Relaxed structures: Pm-3n Nb3Au(100) on P-421c Pd4S(001)

1 cell of Nb3Au(100) on 1 of Pd4S(001), with [001] along [100]; the film is strained by −1.3% and −1.3% in the plane and +1.1% along its normal. The learned potential PET-MAD placed the film on the substrate, for up to three pairs of terminations. DFT then relaxed up to 6 Å on each side of the interface, with the rest of the substrate held and the rest of the film rigid, and the same atoms of each slab alone.

The interface (5 Au, 15 Nb, 20 Pd and 5 S atoms), relaxed in r2SCAN+rVV10:
45
Lattice="5.1356 0 0 0 5.1356 0 0 0 40.32" pbc="T T F"
S 2.581 2.565 7.32
Pd 3.725 0.751 8.146
Pd 1.427 4.378 8.136
Pd 1.153 1.764 8.978
Pd 4.003 3.361 8.984
S 0.001 0.001 10.021
Pd 1.836 3.902 10.848
Pd 3.299 1.227 10.854
Pd 0.748 1.368 11.868
Pd 4.386 3.766 11.871
S 2.568 2.568 12.739
Pd 3.76 0.757 13.621
Pd 1.376 4.378 13.621
Pd 1.192 1.81 14.657
Pd 3.944 3.325 14.657
S 0.051 5.097 15.528
Pd 3.326 1.171 16.286
Pd 1.824 3.854 16.445
Pd 4.541 3.474 17.545
Pd 0.577 1.029 17.681
S 2.55 2.438 18.125
Pd 2.957 0.081 18.747
Pd 0.362 4.611 20.027
Pd 4.234 2.111 20.235
Pd 1.633 2.028 20.321
Nb 2.927 4.509 21.141
Nb 0.339 0.673 22.497
Nb 0.363 3.275 22.516
Au 2.947 1.977 22.674
Nb 2.906 4.555 23.823
Au 0.336 4.533 25.144
Nb 1.629 1.961 25.16
Nb 4.199 1.962 25.195
Nb 2.903 4.525 26.473
Nb 0.336 0.674 27.781
Au 2.903 1.963 27.784
Nb 0.333 3.255 27.782
Nb 2.909 4.531 29.135
Au 0.343 4.526 30.334
Nb 1.626 1.96 30.409
Nb 4.189 1.959 30.41
Nb 2.913 4.531 31.819
Nb 0.343 0.62 32.861
Nb 0.339 3.307 32.86
Au 2.912 1.96 32.995

The slab of P-421c Pd4S(001) alone (20 Pd and 5 S atoms), relaxed in r2SCAN+rVV10:
25
Lattice="5.1356 0 0 0 5.1356 0 0 0 25.92" pbc="T T F"
S 2.581 2.565 6.58
Pd 3.725 0.751 7.406
Pd 1.427 4.378 7.397
Pd 1.153 1.764 8.238
Pd 4.003 3.361 8.244
S 0.001 0.001 9.281
Pd 3.299 1.227 10.114
Pd 1.836 3.902 10.108
Pd 0.748 1.368 11.129
Pd 4.386 3.766 11.131
S 2.568 2.568 11.999
Pd 3.76 0.757 12.881
Pd 1.376 4.378 12.881
Pd 1.192 1.81 13.917
Pd 3.944 3.325 13.917
S 0.001 5.134 14.8
Pd 3.317 1.213 15.665
Pd 1.821 3.919 15.665
Pd 0.75 1.357 16.684
Pd 4.389 3.774 16.684
S 2.57 2.565 17.715
Pd 3.798 0.745 18.452
Pd 1.343 4.385 18.451
Pd 1.159 1.783 19.36
Pd 3.982 3.347 19.36

The strained slab of Pm-3n Nb3Au(100) alone (5 Au and 15 Nb atoms), relaxed in r2SCAN+rVV10:
20
Lattice="5.1356 0 0 0 5.1356 0 0 0 25.6" pbc="T T F"
Nb 2.888 4.59 6.973
Au 2.888 2.022 7.949
Nb 0.321 0.687 8.226
Nb 0.321 3.359 8.227
Nb 2.888 4.591 9.438
Nb 1.599 2.023 10.701
Nb 4.177 2.023 10.701
Au 0.32 4.591 10.823
Nb 2.887 4.589 12.11
Nb 0.321 0.733 13.372
Au 2.888 2.022 13.375
Nb 0.318 3.313 13.373
Nb 2.895 4.59 14.726
Au 0.329 4.585 15.925
Nb 1.612 2.019 16
Nb 4.174 2.017 16
Nb 2.898 4.59 17.41
Nb 0.328 0.679 18.452
Nb 0.325 3.366 18.451
Au 2.897 2.019 18.586

The interface (5 Au, 15 Nb, 20 Pd and 5 S atoms), relaxed in r2SCAN+rVV10:
45
Lattice="5.1356 0 0 0 5.1356 0 0 0 40.32" pbc="T T F"
S 2.581 2.565 7.049
Pd 3.725 0.751 7.874
Pd 1.427 4.378 7.865
Pd 1.153 1.764 8.707
Pd 4.003 3.361 8.712
S 0.001 0.001 9.749
Pd 3.299 1.227 10.583
Pd 1.836 3.902 10.577
Pd 0.748 1.368 11.597
Pd 4.386 3.766 11.599
S 2.568 2.568 12.468
Pd 3.76 0.757 13.35
Pd 1.376 4.378 13.35
Pd 1.192 1.81 14.385
Pd 3.944 3.325 14.385
S 0.013 5.115 15.197
Pd 3.301 1.128 16.119
Pd 1.765 3.897 16.191
Pd 0.685 1.237 17.09
Pd 4.414 3.781 17.435
S 2.571 2.498 17.83
Pd 3.651 0.894 19.087
Pd 1.088 4.925 19.428
Pd 0.928 2.382 19.495
Pd 3.635 3.567 20.362
Nb 2.357 0.996 21.586
Nb 4.9 0.971 21.591
Au 1.088 3.587 21.868
Nb 3.644 3.533 22.974
Au 3.626 0.96 24.258
Nb 1.057 2.245 24.311
Nb 1.06 4.825 24.357
Nb 3.627 3.526 25.594
Nb 2.35 0.95 26.908
Nb 4.906 0.948 26.906
Au 1.058 3.517 26.904
Nb 3.624 3.518 28.224
Au 3.627 0.948 29.49
Nb 1.059 2.241 29.552
Nb 1.058 4.795 29.556
Nb 3.628 3.515 30.858
Nb 2.381 0.945 32.062
Nb 4.876 0.946 32.057
Au 1.06 3.512 32.251
Nb 3.625 3.509 33.288

The strained slab of Pm-3n Nb3Au(100) alone (5 Au and 15 Nb atoms), relaxed in r2SCAN+rVV10:
20
Lattice="5.1356 0 0 0 5.1356 0 0 0 25.6" pbc="T T F"
Au 1.059 3.366 6.999
Nb 2.346 0.799 7.156
Nb 4.908 0.799 7.155
Nb 3.627 3.371 8.2
Nb 1.059 2.065 9.598
Nb 1.059 4.676 9.595
Au 3.626 0.804 9.67
Nb 3.627 3.372 10.912
Nb 2.351 0.805 12.217
Nb 4.907 0.804 12.215
Au 1.059 3.373 12.213
Nb 3.625 3.373 13.533
Au 3.628 0.803 14.799
Nb 1.059 2.097 14.86
Nb 1.059 4.651 14.865
Nb 3.629 3.37 16.167
Nb 2.381 0.8 17.371
Nb 4.877 0.802 17.366
Au 1.06 3.368 17.56
Nb 3.625 3.364 18.597

The interface (5 Au, 15 Nb, 20 Pd and 5 S atoms), relaxed in r2SCAN+rVV10:
45
Lattice="5.1356 0 0 0 5.1356 0 0 0 40.32" pbc="T T F"
Pd 1.194 1.847 7.382
Pd 3.968 3.285 7.394
S 0.015 0 8.002
Pd 3.381 1.124 8.921
Pd 1.77 3.993 8.933
Pd 0.793 1.371 10.026
Pd 4.358 3.753 10.037
S 2.569 2.567 10.9
Pd 3.763 0.766 11.767
Pd 1.383 4.374 11.769
Pd 1.192 1.81 12.8
Pd 3.944 3.325 12.8
S 0 0 13.682
Pd 3.325 1.192 14.564
Pd 1.81 3.944 14.564
Pd 0.749 1.358 15.639
Pd 4.379 3.774 15.579
S 2.585 2.545 16.417
Pd 3.73 0.75 17.411
Pd 1.397 4.328 17.364
Pd 4.003 3.271 18.334
Pd 1.215 1.812 18.483
S 0.01 0.017 19.192
Pd 2.011 3.909 20.117
Pd 3.266 1.378 20.301
Nb 4.596 3.716 21.057
Au 4.741 1.208 22.532
Nb 2.073 2.562 22.556
Nb 2.127 5.097 22.559
Nb 4.566 3.795 23.768
Nb 3.298 1.255 25.082
Au 1.997 3.826 25.148
Nb 0.732 1.252 25.169
Nb 4.566 3.828 26.448
Au 4.555 1.258 27.749
Nb 1.985 2.55 27.747
Nb 1.988 5.105 27.746
Nb 4.561 3.826 29.1
Au 1.995 3.821 30.3
Nb 0.705 1.254 30.375
Nb 3.278 1.256 30.374
Nb 4.564 3.826 31.784
Nb 1.991 2.602 32.825
Nb 1.994 5.051 32.827
Au 4.563 1.255 32.961

The slab of P-421c Pd4S(001) alone (20 Pd and 5 S atoms), relaxed in r2SCAN+rVV10:
25
Lattice="5.1356 0 0 0 5.1356 0 0 0 25.92" pbc="T T F"
Pd 1.194 1.847 6.652
Pd 3.968 3.285 6.664
S 0.015 0 7.271
Pd 3.381 1.124 8.191
Pd 1.77 3.993 8.203
Pd 0.793 1.371 9.296
Pd 4.358 3.753 9.307
S 2.569 2.567 10.17
Pd 3.763 0.766 11.037
Pd 1.383 4.374 11.039
Pd 1.192 1.81 12.07
Pd 3.944 3.325 12.07
S 0 0 12.952
Pd 3.325 1.192 13.834
Pd 1.81 3.944 13.834
Pd 0.764 1.413 14.823
Pd 4.393 3.827 15.035
S 2.523 2.607 15.72
Pd 1.681 4.559 16.512
Pd 3.918 1.121 16.677
Pd 1.28 1.871 17.72
Pd 4.52 3.89 17.948
Pd 2.139 4.3 19.122
S 0.228 0.448 19.189
Pd 3.47 1.693 19.297
